Relaxed structures from a DFT study of thiophene adsorbed on amorphous HfO2 with 6.7 OH per nm²

They can include metastable forms and reference structures, such as a clean host or a free molecule. Learned potentials proposed many of the starting structures, and made any amorphous part.

A slab (C4H18Hf28O63S), relaxed in r2SCAN+rVV10 with the first 49 atoms held:
114
Lattice="11.0452 0 0 -0.3012 10.8186 0 0 0 34" pbc="T T F"
H 3.936 6.808 5
O 4.146 7.473 5.655
H 0.503 1.544 6.021
H 2.618 3.776 6.006
O 1.034 0.885 6.479
O 1.971 3.436 6.627
H 6.892 8.544 6.691
O 1.544 9.102 6.869
O 9.528 8.735 7.066
Hf 3.057 7.979 7.209
H 4.377 10.627 7.22
O 2.018 6.307 7.3
O 4.565 9.685 7.311
O 6.901 8.257 7.61
Hf -0.088 9.996 7.559
O 10.165 4.413 7.75
Hf 2.333 1.742 7.914
O 4.261 1.958 7.916
Hf 1.026 4.792 7.981
H 6.879 6.044 7.958
O 9.872 0.572 8.287
O 6.962 5.309 8.578
O 7.571 2.533 8.751
Hf 8.725 8.243 8.782
O 1.72 0.124 8.932
Hf 5.617 9.168 9.042
O 1.548 3.061 9.13
Hf 8.717 4.309 9.109
O 3.958 7.954 9.117
Hf 5.618 2.347 9.356
O 9.403 6.454 9.389
O 10.53 9.066 9.431
O 5.564 0.263 9.567
Hf 8.797 1.012 9.78
O 7.66 9.826 9.836
O 0.983 5.385 9.872
O 5.046 4.194 9.951
O 6.887 7.56 9.973
O 9.74 2.813 10.215
Hf 6.206 5.764 10.69
O 1.466 8.172 10.661
Hf 0.733 10.249 10.7
Hf -0.152 6.857 10.828
Hf 0.517 3.438 10.92
O 7.726 4.499 10.956
O 4.279 2.079 11.061
O 6.846 1.814 11.203
Hf 3.387 7.977 11.179
O 5.192 9.052 11.168
O 9.977 0.156 11.246
O 0.988 1.481 11.343
O 4.172 6.112 11.327
O 2.8 10.174 11.55
Hf 5.157 0.299 11.633
O 10.304 5.037 11.601
Hf 4.024 4.005 11.767
O 9.404 8.089 11.793
Hf 7.38 8.702 11.752
O 2.087 3.87 12.169
O 6.725 6.89 12.468
O 6.684 10.46 12.511
Hf 7.487 3.127 12.601
O 5.771 4.236 12.608
O 0.455 9.901 12.729
O 0.394 6.871 12.92
Hf 10.793 1.061 12.985
O 8.857 1.706 13.198
O -0.074 3.149 13.243
O 3.024 8.111 13.242
O 4.423 0.181 13.524
Hf 10.233 5.148 13.588
O 8.28 4.711 13.77
Hf 10.162 8.589 13.751
O 7.947 8.761 13.842
Hf 2.252 10.085 13.756
H 5.809 4.845 13.93
O 3.216 5.202 14.017
O 1.574 1.221 14.077
O 6.591 1.886 14.136
Hf 7.928 0.143 14.16
Hf 1.864 3.319 14.169
O 3.906 2.859 14.314
Hf 7.429 6.69 14.371
Hf 1.937 6.8 14.375
O 9.64 10.517 14.39
O 9.466 6.834 14.625
O 0.764 5.052 14.817
O 5.9 5.28 14.852
O 0.999 8.618 14.862
Hf 4.937 1.32 15.092
O 3.127 10.66 15.706
O 6.207 10.66 15.68
Hf 4.187 4.669 15.804
O 6.663 7.604 15.977
H 6.108 9.73 15.957
O 2.971 6.459 16.171
O 2.36 3.583 16.253
H 7.415 3.985 16.265
S 8.918 2.093 16.532
H 2.542 10.674 16.467
O 5.054 2.799 16.621
H 1.658 4.132 16.623
H 6.073 7.095 16.555
C 8.351 3.695 16.72
H 3.183 6.924 16.983
C 10.382 2.42 17.354
C 9.257 4.453 17.411
H 0.074 1.644 17.485
H 5.502 2.806 17.468
O 4.934 5.528 17.486
H 9.107 5.503 17.628
C 10.415 3.72 17.779
H 5.647 5.173 18.02
H 0.191 4.135 18.349

A slab (C4H18Hf28O63S), relaxed in r2SCAN+rVV10 with the first 49 atoms held:
114
Lattice="11.0452 0 0 -0.3012 10.8186 0 0 0 34" pbc="T T F"
H 3.936 6.808 5
O 4.146 7.473 5.655
H 0.503 1.544 6.021
H 2.618 3.776 6.006
O 1.034 0.885 6.479
O 1.971 3.436 6.627
H 6.892 8.544 6.691
O 1.544 9.102 6.869
O 9.528 8.735 7.066
Hf 3.057 7.979 7.209
H 4.377 10.627 7.22
O 2.018 6.307 7.3
O 4.565 9.685 7.311
O 6.901 8.257 7.61
Hf -0.088 9.996 7.559
O 10.165 4.413 7.75
Hf 2.333 1.742 7.914
O 4.261 1.958 7.916
Hf 1.026 4.792 7.981
H 6.879 6.044 7.958
O 9.872 0.572 8.287
O 6.962 5.309 8.578
O 7.571 2.533 8.751
Hf 8.725 8.243 8.782
O 1.72 0.124 8.932
Hf 5.617 9.168 9.042
O 1.548 3.061 9.13
Hf 8.717 4.309 9.109
O 3.958 7.954 9.117
Hf 5.618 2.347 9.356
O 9.403 6.454 9.389
O 10.53 9.066 9.431
O 5.564 0.263 9.567
Hf 8.797 1.012 9.78
O 7.66 9.826 9.836
O 0.983 5.385 9.872
O 5.046 4.194 9.951
O 6.887 7.56 9.973
O 9.74 2.813 10.215
Hf 6.206 5.764 10.69
O 1.466 8.172 10.661
Hf 0.733 10.249 10.7
Hf -0.152 6.857 10.828
Hf 0.517 3.438 10.92
O 7.726 4.499 10.956
O 4.279 2.079 11.061
O 6.846 1.814 11.203
Hf 3.387 7.977 11.179
O 5.192 9.052 11.168
O 9.965 0.163 11.252
O 0.983 1.479 11.337
O 4.174 6.112 11.329
O 2.797 10.169 11.545
Hf 5.166 0.302 11.637
O 10.293 5.038 11.59
Hf 4.024 4.004 11.761
O 9.403 8.089 11.794
Hf 7.38 8.703 11.753
O 2.088 3.871 12.164
O 6.735 6.885 12.47
O 6.69 10.46 12.512
Hf 7.477 3.122 12.613
O 5.767 4.239 12.611
O 0.452 9.896 12.723
O 0.392 6.864 12.918
Hf 10.786 1.062 12.984
O 8.854 1.721 13.241
O -0.075 3.156 13.223
O 3.015 8.104 13.244
O 4.407 0.171 13.518
Hf 10.222 5.15 13.574
Hf 10.155 8.589 13.749
Hf 2.242 10.083 13.749
O 8.282 4.689 13.814
O 7.938 8.758 13.85
H 5.794 4.87 13.921
O 3.194 5.195 14.021
O 1.576 1.224 14.058
O 6.553 1.862 14.098
Hf 7.923 0.141 14.176
Hf 1.857 3.324 14.161
O 3.891 2.858 14.322
Hf 7.418 6.697 14.38
Hf 1.926 6.8 14.377
O 9.636 10.509 14.356
O 9.458 6.832 14.622
O 0.733 5.041 14.831
O 5.877 5.312 14.841
O 0.986 8.614 14.865
Hf 4.921 1.311 15.085
O 6.156 10.619 15.663
O 3.103 10.657 15.701
Hf 4.19 4.663 15.8
H 6.045 9.675 15.889
O 6.635 7.642 15.97
O 2.957 6.451 16.171
O 2.346 3.592 16.258
H 10.37 3.287 16.365
H 6.051 7.123 16.545
H 2.512 10.653 16.457
O 5.057 2.796 16.613
H 1.692 4.193 16.634
C 10.215 2.277 16.716
S 8.63 1.617 16.765
H 3.174 6.907 16.987
C 0.087 1.386 17.194
H 1.143 1.617 17.242
C 9.193 0.131 17.425
H 5.618 2.826 17.389
O 4.913 5.533 17.486
C 10.546 0.155 17.595
H 8.196 10.146 17.61
H 5.612 5.179 18.037
H -0.241 10.129 17.972

A slab (C4H18Hf28O63S), relaxed in r2SCAN+rVV10 with the first 49 atoms held:
114
Lattice="11.0452 0 0 -0.3012 10.8186 0 0 0 34" pbc="T T F"
H 3.936 6.808 5
O 4.146 7.473 5.655
H 0.503 1.544 6.021
H 2.618 3.776 6.006
O 1.034 0.885 6.479
O 1.971 3.436 6.627
H 6.892 8.544 6.691
O 1.544 9.102 6.869
O 9.528 8.735 7.066
Hf 3.057 7.979 7.209
H 4.377 10.627 7.22
O 2.018 6.307 7.3
O 4.565 9.685 7.311
O 6.901 8.257 7.61
Hf -0.088 9.996 7.559
O 10.165 4.413 7.75
Hf 2.333 1.742 7.914
O 4.261 1.958 7.916
Hf 1.026 4.792 7.981
H 6.879 6.044 7.958
O 9.872 0.572 8.287
O 6.962 5.309 8.578
O 7.571 2.533 8.751
Hf 8.725 8.243 8.782
O 1.72 0.124 8.932
Hf 5.617 9.168 9.042
O 1.548 3.061 9.13
Hf 8.717 4.309 9.109
O 3.958 7.954 9.117
Hf 5.618 2.347 9.356
O 9.403 6.454 9.389
O 10.53 9.066 9.431
O 5.564 0.263 9.567
Hf 8.797 1.012 9.78
O 7.66 9.826 9.836
O 0.983 5.385 9.872
O 5.046 4.194 9.951
O 6.887 7.56 9.973
O 9.74 2.813 10.215
Hf 6.206 5.764 10.69
O 1.466 8.172 10.661
Hf 0.733 10.249 10.7
Hf -0.152 6.857 10.828
Hf 0.517 3.438 10.92
O 7.726 4.499 10.956
O 4.279 2.079 11.061
O 6.846 1.814 11.203
Hf 3.387 7.977 11.179
O 5.192 9.052 11.168
O 9.962 0.163 11.254
O 0.984 1.476 11.335
O 4.177 6.113 11.33
O 2.797 10.168 11.542
Hf 5.165 0.301 11.634
O 10.292 5.042 11.591
Hf 4.029 4.003 11.766
O 9.4 8.091 11.792
Hf 7.379 8.705 11.755
O 2.093 3.876 12.157
O 6.735 6.885 12.472
O 6.687 10.462 12.522
Hf 7.481 3.121 12.613
O 5.774 4.239 12.614
O 0.45 9.896 12.722
O 0.389 6.87 12.917
Hf 10.782 1.061 12.982
O 8.851 1.716 13.248
O -0.072 3.156 13.196
O 3.018 8.109 13.242
O 4.399 0.18 13.512
Hf 10.223 5.146 13.576
Hf 10.154 8.586 13.746
Hf 2.239 10.079 13.746
O 8.281 4.687 13.81
H 5.806 4.852 13.932
O 7.939 8.756 13.85
O 3.208 5.203 14.012
O 1.571 1.227 14.061
O 6.564 1.874 14.13
Hf 1.856 3.321 14.148
Hf 7.924 0.135 14.187
O 3.897 2.864 14.301
Hf 7.417 6.691 14.378
Hf 1.928 6.8 14.372
O 9.638 10.506 14.359
O 9.456 6.829 14.621
O 0.753 5.048 14.804
O 5.888 5.292 14.854
O 0.989 8.613 14.863
Hf 4.912 1.307 15.078
O 6.131 10.613 15.641
O 3.098 10.649 15.698
Hf 4.182 4.658 15.789
H 6.022 9.669 15.871
O 6.611 7.648 15.95
O 2.952 6.438 16.172
O 2.329 3.588 16.25
H 7.695 2.08 16.515
H 6.027 7.134 16.528
H 2.51 10.617 16.456
S 10.067 2.629 16.55
O 5.028 2.773 16.625
H 1.674 4.205 16.6
C 8.666 1.659 16.738
H 3.162 6.89 16.993
C 0.041 1.403 17.171
H 1.105 1.582 17.207
C 8.985 0.437 17.279
C 10.374 0.289 17.516
O 4.899 5.498 17.494
H 7.946 10.494 17.494
H 5.198 2.761 17.568
H 10.525 10.205 17.902
H 5.667 5.161 17.959

A slab (C4H18Hf28O63S), relaxed in r2SCAN+rVV10 with the first 49 atoms held:
114
Lattice="11.0452 0 0 -0.3012 10.8186 0 0 0 34" pbc="T T F"
H 3.936 6.808 5
O 4.146 7.473 5.655
H 0.503 1.544 6.021
H 2.618 3.776 6.006
O 1.034 0.885 6.479
O 1.971 3.436 6.627
H 6.892 8.544 6.691
O 1.544 9.102 6.869
O 9.528 8.735 7.066
Hf 3.057 7.979 7.209
H 4.377 10.627 7.22
O 2.018 6.307 7.3
O 4.565 9.685 7.311
O 6.901 8.257 7.61
Hf -0.088 9.996 7.559
O 10.165 4.413 7.75
Hf 2.333 1.742 7.914
O 4.261 1.958 7.916
Hf 1.026 4.792 7.981
H 6.879 6.044 7.958
O 9.872 0.572 8.287
O 6.962 5.309 8.578
O 7.571 2.533 8.751
Hf 8.725 8.243 8.782
O 1.72 0.124 8.932
Hf 5.617 9.168 9.042
O 1.548 3.061 9.13
Hf 8.717 4.309 9.109
O 3.958 7.954 9.117
Hf 5.618 2.347 9.356
O 9.403 6.454 9.389
O 10.53 9.066 9.431
O 5.564 0.263 9.567
Hf 8.797 1.012 9.78
O 7.66 9.826 9.836
O 0.983 5.385 9.872
O 5.046 4.194 9.951
O 6.887 7.56 9.973
O 9.74 2.813 10.215
Hf 6.206 5.764 10.69
O 1.466 8.172 10.661
Hf 0.733 10.249 10.7
Hf -0.152 6.857 10.828
Hf 0.517 3.438 10.92
O 7.726 4.499 10.956
O 4.279 2.079 11.061
O 6.846 1.814 11.203
Hf 3.387 7.977 11.179
O 5.192 9.052 11.168
O 9.971 0.172 11.254
O 4.181 6.122 11.344
O 0.999 1.489 11.35
O 2.788 10.183 11.549
Hf 5.163 0.299 11.63
O 10.289 5.045 11.598
Hf 7.383 8.701 11.749
Hf 4.043 3.964 11.812
O 9.409 8.1 11.795
O 2.078 3.984 12.146
O 6.748 6.897 12.473
O 6.699 10.467 12.499
Hf 7.495 3.146 12.592
O 5.809 4.298 12.602
O 0.446 9.912 12.73
O 0.387 6.874 12.925
Hf 10.779 1.066 12.986
O -0.061 3.16 13.193
O 3.004 8.12 13.248
O 8.857 1.735 13.26
O 4.45 0.097 13.523
Hf 10.235 5.149 13.583
O 8.294 4.709 13.805
Hf 10.149 8.606 13.75
O 7.947 8.771 13.845
Hf 2.246 10.086 13.755
O 3.876 2.817 13.926
H 5.816 4.882 13.921
O 1.541 1.239 14.091
O 6.554 1.902 14.07
Hf 1.875 3.331 14.1
O 3.233 5.261 14.078
Hf 7.898 0.157 14.161
Hf 7.442 6.711 14.384
Hf 1.908 6.822 14.377
O 9.621 10.527 14.391
O 9.483 6.841 14.636
O 0.774 5.024 14.82
O 5.902 5.329 14.847
O 0.989 8.642 14.866
Hf 4.863 1.416 14.981
O 3.085 10.778 15.696
O 6.154 10.755 15.668
Hf 4.205 4.841 15.84
O 6.686 7.644 15.979
H 6.008 9.836 15.953
H 0.048 1.999 16.122
O 2.555 3.46 16.163
O 2.884 6.529 16.218
H 2.756 0.082 16.411
O 5.179 2.983 16.436
H 6.131 3.134 16.537
C 10.176 2.305 16.613
H 6.111 7.157 16.59
H 1.875 3.812 16.749
H 10.384 4.507 16.658
C 9.837 3.604 16.885
H 9.301 0.304 16.959
H 3.05 7.033 17.017
C 9.198 1.377 17.055
O 4.924 5.74 17.499
C 8.132 1.985 17.66
S 8.33 3.686 17.694
H 5.598 5.307 18.029
H 7.255 1.525 18.086
